Relaxed structures from a DFT study of an N vacancy near the interface of Si3N4 on the polar faces of Al0.25Ga0.75N

They can include metastable forms and reference structures, such as a clean host or a free molecule. Learned potentials proposed many of the starting structures, and made any amorphous part.

A periodic cell (Al40Ga110H42N291Si100, charge +3), relaxed in HSE06:
583
Lattice="11.0371 11.4701 0 -11.9201 11.4701 0 -0.3003 -0.2072 23.7841" pbc="T T T"
H -4.168 10.297 0.011
H 7.48 10.274 0.036
N 0.035 6.628 0.524
N -1.724 12.683 0.465
N -0.404 18.123 0.538
N -2.305 4.402 0.654
N -2.747 15.894 0.671
N 0.709 3.519 0.768
N 2.121 8.903 0.836
N -0.916 9.687 0.813
N -7.196 11.084 0.764
N 4.314 11.081 0.759
N -4.933 13.456 0.794
N 6.536 13.459 0.825
N -8.106 14.184 0.817
N 3.378 14.195 0.828
N 0.304 15.004 0.831
N -5.834 16.501 0.757
N 5.636 16.503 0.767
N -3.184 7.373 0.91
N 5.236 8.043 0.903
N -6.246 8.052 0.917
N 1.194 11.891 0.949
N -3.615 18.852 0.92
N 1.655 20.416 0.87
N -1.372 21.19 0.906
Al 0.343 1.689 1.039
N 3.088 5.806 0.974
N -4.006 10.419 0.998
N 7.494 10.418 1.037
N 2.652 17.29 0.957
N 9.688 12.708 1.186
Ga -3.171 13.976 1.23
Ga -1.353 7.872 1.311
Al -2.224 10.979 1.307
Al -0.035 13.157 1.347
Ga 8.273 13.96 1.312
Ga -1.782 19.33 1.348
Ga 2.562 4.093 1.404
Ga -0.552 4.887 1.357
Ga -3.655 5.574 1.431
Al 4.764 6.27 1.439
Ga 1.778 7.064 1.362
Al 0.837 10.196 1.414
Ga -5.365 11.746 1.409
Ga 6.103 11.737 1.41
Ga 2.92 12.368 1.425
Ga -6.22 14.675 1.39
Ga 5.224 14.663 1.396
Ga -0.97 16.348 1.393
Ga -4.085 17.047 1.44
Ga 1.339 18.526 1.378
Ga -4.497 8.635 1.543
Ga 6.976 8.63 1.54
Ga -7.583 9.331 1.503
Ga 3.898 9.339 1.482
Al 9.234 10.967 1.515
N -10.329 11.974 1.47
Ga -8.488 12.394 1.484
Ga 2.127 15.574 1.453
Al 4.313 17.745 1.459
Al 0.358 21.634 1.531
N -2.244 10.939 3.225
N -3.13 13.985 3.242
N -0.542 4.85 3.288
N -1.395 7.853 3.275
N 0.859 10.07 3.321
N -0.086 13.223 3.264
N 8.263 14.035 3.348
N -6.264 14.79 3.349
N -0.963 16.307 3.305
N -1.824 19.287 3.311
N 2.572 4.029 3.368
N -3.658 5.551 3.359
N 4.827 6.32 3.362
N 1.722 7.104 3.364
N -4.533 8.615 3.45
N -7.581 9.314 3.43
N 3.892 9.312 3.411
N 9.183 10.832 3.396
N -5.359 11.669 3.357
N 6.08 11.662 3.378
N -8.323 12.413 3.416
N 3.047 12.419 3.375
N 5.185 14.8 3.358
N 2.121 15.517 3.398
N -4.099 17.008 3.362
N 4.38 17.796 3.377
N 1.291 18.544 3.375
N 0.416 21.43 3.404
N 6.927 8.577 3.45
Al 3.068 5.858 3.899
Ga -0.932 9.662 3.928
Ga -9.978 11.661 3.933
Ga 1.239 11.915 3.912
Ga -1.821 12.714 3.937
Ga -4.91 13.481 3.925
Al 2.601 17.273 3.928
Ga -2.315 4.311 4.003
Ga -0.058 6.679 3.992
Ga -3.161 7.347 3.979
Al -6.255 8.065 4.022
Al 5.2 8.067 4.016
Al 2.136 8.859 3.995
Ga -3.999 10.429 3.971
Ga 7.364 10.363 4.034
Ga 4.325 11.136 4.036
Ga 9.287 12.608 3.998
Ga 6.458 13.486 3.969
Ga -7.987 14.225 4.02
Ga 3.433 14.22 3.992
Ga 0.353 14.983 3.965
Ga -2.719 15.749 3.95
Al -5.827 16.522 3.975
Al 5.636 16.525 3.979
Ga -0.478 18.049 4.005
Ga -3.599 18.789 3.99
Al 1.731 20.233 4.037
Ga -1.388 21.042 4.029
Ga 0.878 3.927 4.114
Ga -7.041 11.102 4.065
N 2.989 5.825 5.827
N -10.229 11.926 5.83
N -1.388 1.224 5.869
N 0.766 3.555 5.937
N -2.232 4.31 5.931
N -0.038 6.55 5.932
N -3.145 7.357 5.911
N -6.283 8.121 5.896
N 5.182 8.117 5.892
N -9.304 8.834 5.922
N 2.159 8.841 5.892
N -0.945 9.644 5.876
N -4.054 10.45 5.919
N 1.247 11.922 5.885
N -1.826 12.691 5.888
N -4.936 13.421 5.895
N 6.527 13.416 5.928
N -8.028 14.22 5.94
N 3.444 14.211 5.931
N 0.329 15.005 5.917
N -2.673 15.763 5.898
N -5.819 16.505 5.856
N 5.664 16.505 5.862
N 2.557 17.301 5.852
N -3.591 18.822 5.922
N -1.383 21.097 5.945
N 7.399 10.439 5.964
N -7.102 11.117 5.999
N 4.358 11.119 5.985
N -0.474 18.016 5.951
Ga 0.379 1.72 6.538
Ga -2.745 2.513 6.534
Ga -3.625 5.57 6.519
Ga 4.772 6.312 6.521
Al 1.72 7.091 6.493
Ga -1.375 7.879 6.544
Ga -4.502 8.643 6.514
Ga 6.961 8.617 6.534
Al -7.572 9.348 6.546
Al 3.886 9.356 6.529
Ga -2.265 10.914 6.548
Al -5.359 11.679 6.548
Ga -3.156 13.961 6.515
Ga -6.237 14.724 6.546
Ga 2.119 15.51 6.531
Al -0.941 16.256 6.53
Ga -4.049 17.015 6.506
Ga 4.328 17.782 6.525
Al 1.279 18.539 6.512
Ga 2.603 4.055 6.569
Al -0.528 4.824 6.572
Ga -10.645 10.114 6.574
Ga 0.828 10.142 6.551
Ga 9.196 10.883 6.571
Al 6.082 11.672 6.563
Ga -8.447 12.431 6.574
Ga 3 12.427 6.569
Ga -0.059 13.199 6.559
Ga 5.206 14.729 6.552
Ga -1.814 19.307 6.568
N -0.488 4.786 8.439
N -3.656 5.551 8.444
N 1.723 7.083 8.377
N -7.552 9.321 8.424
N 3.917 9.319 8.414
N -5.383 11.681 8.443
N -0.932 16.25 8.421
N -4.098 17.013 8.435
N 1.282 18.554 8.39
N 0.416 1.692 8.492
N -2.724 2.496 8.459
N 2.608 4 8.497
N -6.653 6.309 8.478
N 4.818 6.304 8.473
N -1.373 7.903 8.477
N -4.531 8.621 8.452
N 6.939 8.612 8.464
N -10.629 10.188 8.523
N 0.843 10.182 8.52
N -2.267 10.907 8.495
N 9.206 10.91 8.502
N 6.085 11.678 8.454
N -8.503 12.463 8.518
N 2.976 12.463 8.527
N -0.027 13.162 8.525
N -3.165 13.964 8.452
N -6.292 14.745 8.493
N 5.184 14.75 8.5
N 2.165 15.47 8.485
N -1.819 19.366 8.495
Ga -2.289 4.309 9.043
Ga -0.038 6.605 9.044
Ga -3.165 7.358 9.031
Al -6.251 8.08 9.039
Al 5.213 8.081 9.039
Ga -2.723 15.77 9.034
Ga -0.481 18.056 9.04
Ga -3.613 18.814 9.033
Ga -1.394 1.229 9.114
Ga 0.839 3.506 9.143
Al -5.378 5.028 9.064
Ga 3.018 5.815 9.107
Ga -9.318 8.842 9.116
Ga 2.15 8.851 9.116
Ga -4.048 10.402 9.095
Ga 7.415 10.398 9.096
Ga -7.164 11.123 9.075
Ga 4.297 11.124 9.075
Ga -1.833 12.699 9.113
Ga -4.936 13.463 9.101
Ga 6.527 13.461 9.103
Al -8.019 14.219 9.117
Al 3.449 14.22 9.112
Ga 0.398 14.975 9.137
Al -5.817 16.495 9.059
Ga 2.58 17.273 9.099
Ga -0.92 9.69 9.2
Al -10.204 11.918 9.174
Al 1.271 11.916 9.172
Ga -1.363 21.152 9.2
N -3.132 7.376 10.934
N -6.261 8.078 10.921
N 5.204 8.077 10.92
N -5.796 16.462 10.946
N -3.582 18.841 10.933
N -1.41 1.291 11.048
N -2.285 4.31 10.956
N -5.35 4.993 10.951
N 2.96 5.832 11.044
N -0.017 6.634 10.96
N 7.425 10.402 11.049
N -7.216 11.042 11.008
N 4.256 11.038 11.009
N -8.02 14.227 11.008
N 3.458 14.227 11.007
N -2.728 15.776 10.953
N 2.525 17.304 11.039
N -0.46 18.101 10.955
N 0.817 3.486 11.126
N -9.297 8.795 11.071
N 2.173 8.796 11.079
N -4.047 10.405 11.052
N -10.24 11.921 11.089
N 1.243 11.914 11.094
N -1.853 12.759 11.052
N -4.883 13.446 11.065
N 6.592 13.443 11.064
N 0.377 14.959 11.129
N -0.923 9.747 11.214
N -1.364 21.217 11.206
Ga -0.513 4.858 11.531
Ga -0.954 16.324 11.531
Al -2.699 2.575 11.572
Ga -3.622 5.616 11.589
Ga -6.696 6.266 11.562
Ga 4.781 6.264 11.56
Ga -1.379 7.896 11.616
Ga -4.492 8.592 11.573
Ga 6.977 8.586 11.567
Al -7.549 9.256 11.605
Al 3.92 9.257 11.608
Ga -5.453 11.632 11.594
Ga 6.016 11.629 11.591
Al -3.133 14.043 11.581
Ga -6.251 14.693 11.635
Ga 5.223 14.693 11.635
Ga -4.062 17.078 11.587
Ga -1.824 19.359 11.603
Al 0.348 1.703 11.654
Al 1.669 7.065 11.688
Ga -8.447 12.428 11.715
Ga 3.029 12.43 11.71
Al -0.09 13.172 11.652
Al 1.228 18.53 11.675
Ga 2.602 4.05 11.79
Ga -2.347 11.024 11.762
Ga 9.124 11.019 11.75
Ga 2.16 15.521 11.784
Ga -10.532 10.104 11.852
Ga 0.94 10.111 11.87
H 0.214 1.528 13.235
H -0.21 12.972 13.23
H -8.221 12.585 13.292
H 3.277 12.595 13.294
N -2.551 2.949 13.373
N -5.816 11.494 13.425
N 5.636 11.481 13.419
N -2.974 14.411 13.384
N -0.678 5.183 13.461
N -3.398 5.766 13.5
N -6.461 6.098 13.455
N 5.003 6.098 13.451
N -1.479 7.801 13.509
N -4.49 8.274 13.46
N 6.972 8.27 13.451
N -1.126 16.661 13.454
N -3.848 17.229 13.497
N 0.949 18.618 13.545
N -1.933 19.274 13.492
N 1.393 7.144 13.56
N -7.407 8.673 13.551
N 4.051 8.682 13.557
N 2.937 4.277 13.669
N -6.347 14.609 13.734
N 5.122 14.606 13.729
N 2.505 15.753 13.657
N -9.859 9.822 13.774
N 1.57 9.825 13.815
N -2.89 11.471 13.806
N 8.561 11.472 13.783
H -0.014 4.523 13.882
Si -2.33 4.56 13.929
H -7.21 9.607 13.943
H 4.259 9.616 13.943
H -5.378 14.873 13.945
H 6.092 14.856 13.947
Si -2.769 16.03 13.932
H -0.463 15.997 13.879
Si -3.078 7.404 14.013
Si -5.98 7.605 14.042
Si 5.481 7.608 14.038
Si -3.531 18.871 13.999
Si -0.211 6.823 14.122
Si -0.659 18.301 14.107
Si -7.375 16.122 14.214
Si 4.105 16.121 14.212
H 0.44 2.683 14.304
Si 2.381 8.343 14.319
H 9.308 10.981 14.324
H 0.009 14.12 14.31
Si 1.956 19.8 14.298
H -2.152 10.979 14.36
Si 5.149 12.819 14.441
Si -4.512 11.19 14.485
Si 6.941 11.189 14.474
Si -6.288 12.826 14.453
Si 8.375 13.191 14.538
Si -3.068 13.194 14.567
N 0.113 14.861 15.012
N 0.556 3.377 15.053
Si 2.18 3.901 15.143
Si -10.522 10.611 15.056
Si 0.899 10.606 15.107
N 6.807 12.856 15.133
Si 1.73 15.382 15.122
N -4.645 12.856 15.152
N -10.338 12.286 15.309
N 1.085 12.278 15.374
N -1.201 22.135 15.422
N -0.804 10.652 15.533
N -2.281 4.317 15.599
N -2.718 15.784 15.599
N -1.394 1.83 15.725
N 5.683 7.656 15.748
N -3.008 7.846 15.723
N -8.527 14.232 15.717
N 2.925 14.222 15.705
N -3.461 19.323 15.701
N -5.784 7.653 15.755
N -4.88 10.179 15.785
N 6.586 10.185 15.782
N -7.239 11.955 15.766
N 4.211 11.952 15.765
N -1.817 13.31 15.772
N -0.389 6.756 15.88
N -7.213 16.329 15.942
N 4.256 16.317 15.942
N -0.83 18.254 15.857
Si -0.057 0.834 15.984
Si -0.889 3.442 16.031
N 2.805 8.042 16.013
N -8.666 8.055 15.997
Si -1.302 14.933 16.028
Si -0.534 12.282 16.133
Si -8.864 12.664 16.123
Si 2.578 12.661 16.14
H -2.449 5.111 16.199
H -2.89 16.573 16.205
N 1.502 16.732 16.249
N 1.94 5.228 16.296
Si -4.439 8.59 16.287
Si 7.03 8.591 16.27
Si -7.101 7.939 16.741
Si 4.375 7.943 16.745
N 1.286 10.028 16.746
N -10.181 10.054 16.715
Si -2.115 19.052 16.724
Si -1.664 7.582 16.752
Si -6.195 10.873 16.768
Si 5.263 10.881 16.762
Si -7.35 14.836 16.836
Si 4.086 14.829 16.833
H -5.481 13.528 16.906
H 5.967 13.54 16.911
Si 0.485 5.735 17.025
Si 2.994 16.878 17.048
Si 0.047 17.225 16.999
Si -0.808 21.688 17.047
Si 3.455 5.41 17.06
Si -0.363 10.203 17.148
Si -8.966 9.174 17.417
Si 2.513 9.173 17.441
N -7.233 9.589 17.366
N 4.242 9.589 17.372
N -0.461 4.133 17.517
N -0.855 15.695 17.469
N -6.195 13.845 17.569
N 5.248 13.852 17.568
N -0.144 0.377 17.706
H -4.657 6.05 17.685
H -5.118 17.551 17.725
N -1.607 20.414 17.727
N -1.164 8.911 17.795
N -9.313 12.85 17.764
N 2.139 12.84 17.784
N -0.584 11.787 17.86
N -2.519 17.924 17.939
N 3.61 18.186 17.946
N -2.059 6.428 17.954
N 4.062 6.721 17.958
N -4.388 8.77 18.005
N 7.082 8.779 17.985
N -5.052 11.597 18.021
N 6.398 11.62 18.012
N 3.551 4.028 18.069
N 3.054 15.493 18.058
H -9.801 12.088 18.203
H 1.57 12.11 18.181
H -3.135 13.62 18.441
N 0.159 18.231 18.43
N 0.612 6.736 18.451
Si -3.54 6.016 18.642
Si -4.096 10.364 18.726
Si 7.365 10.377 18.675
Si -3.984 17.494 18.663
Si -9.2 14.224 18.77
Si 2.23 14.216 18.786
Si -1.856 15.374 18.907
Si -1.445 3.942 18.96
Si -5.972 12.765 18.995
Si 5.443 12.779 18.993
H 8.128 13.637 18.97
N -2.272 13.691 18.974
Si -1.049 0.625 19.098
N -3.133 4.443 19.212
Si -0.903 6.542 19.241
N -9.358 8.851 19.156
N 2.111 8.86 19.185
N -3.557 15.929 19.207
Si -1.349 17.99 19.218
N 9 10.679 19.27
Si -1.554 12.169 19.271
N -1.97 2.161 19.369
N -2.493 10.68 19.356
Si -1.786 20.77 19.428
Si -1.357 9.316 19.491
Si -4.976 8.133 19.561
Si 6.514 8.156 19.556
Si 4.294 6.312 19.673
Si 3.816 17.774 19.662
N 1.359 3.084 19.808
Si 1.615 7.288 19.785
N -6.896 11.421 19.807
N 4.542 11.43 19.797
N 0.871 14.519 19.831
Si 1.158 18.75 19.772
N -0.986 16.463 19.935
N -0.537 5.004 19.953
N -8.099 13.776 19.988
N 3.389 13.771 19.953
N -6.486 16.404 20.046
N 4.964 16.4 20.028
N 2.579 5.889 20.131
N -3.98 6.865 20.099
N -6.582 7.941 20.114
N 4.911 7.962 20.118
N 6.659 9.795 20.132
N 2.117 17.351 20.124
N -4.408 18.377 20.113
N -2.006 19.271 20.145
N -1.582 7.795 20.178
N -4.828 9.758 20.168
N -5.516 13.978 20.219
N 5.963 13.993 20.215
Si -4.428 4.126 20.288
N -9.73 11.792 20.304
Si -4.805 15.546 20.295
Si 1.169 4.701 20.447
Si -9.738 10.067 20.381
Si 1.731 10.081 20.426
N 1.7 11.805 20.362
N -0.448 21.385 20.373
N -0.014 9.897 20.454
Si 0.688 16.146 20.469
Si -6.678 9.749 20.64
Si 4.807 9.783 20.636
Si -8.109 12.206 20.636
Si 3.332 12.217 20.648
Si -7.016 14.857 20.6
Si 4.439 14.852 20.611
N -0.381 0.957 20.726
Si 1.201 1.619 20.804
Si 0.686 13.086 20.902
H -0.82 22.167 20.915
H -0.373 10.711 20.966
N -0.932 12.423 20.992
Si -1.843 1.632 21.323
Si -2.791 7.395 21.319
Si -3.21 18.915 21.312
H -0.298 19.711 21.335
N 0.699 7.369 21.4
H 0.161 8.236 21.355
N 0.258 18.86 21.396
N -8.33 9.899 21.499
N 3.172 9.915 21.513
Si 7.293 10.189 21.699
Si -4.21 10.106 21.763
N 7.98 11.929 21.804
N -4.167 4.367 22.028
N -3.546 11.759 22.012
N -4.574 15.814 22.035
N 8.253 8.858 22.142
N -1.421 3.056 22.238
N 0.789 4.831 22.167
N -1.939 6.044 22.21
N -3.285 8.751 22.185
N 5.579 10.233 22.228
N 0.329 16.321 22.184
N -2.379 17.546 22.215
N -5.943 10.157 22.253
H -4.355 12.311 22.312
N -7.864 12.406 22.327
N 3.628 12.437 22.325
H 7.228 12.451 22.267
N -7.419 15.119 22.262
N 4.043 15.133 22.262
N 1.613 2.228 22.387
H -6.058 6.163 22.404
H 5.445 6.153 22.401
Si -2.11 12.743 22.364
N 1.217 13.781 22.394
N -1.817 14.526 22.375
Si -0.168 6.244 22.478
Si -0.609 17.734 22.488
Si -2.567 4.445 22.672
Si -2.961 15.905 22.681
Si 0.339 3.345 22.808
Si -7.425 10.822 22.79
Si 4.079 10.862 22.793
Si -6.158 16.234 22.782
Si 5.282 16.244 22.797
Si -8.488 13.88 22.874
Si 2.963 13.896 22.892
Si -0.08 14.838 22.89
H 1.89 8.689 23.6
H -1.262 9.468 23.574
H 1.407 20.19 23.633
H -3.545 7.338 23.686
H -6.517 7.89 23.682
H 4.968 7.886 23.668
H -3.959 18.779 23.692
H -1.773 21.005 23.671
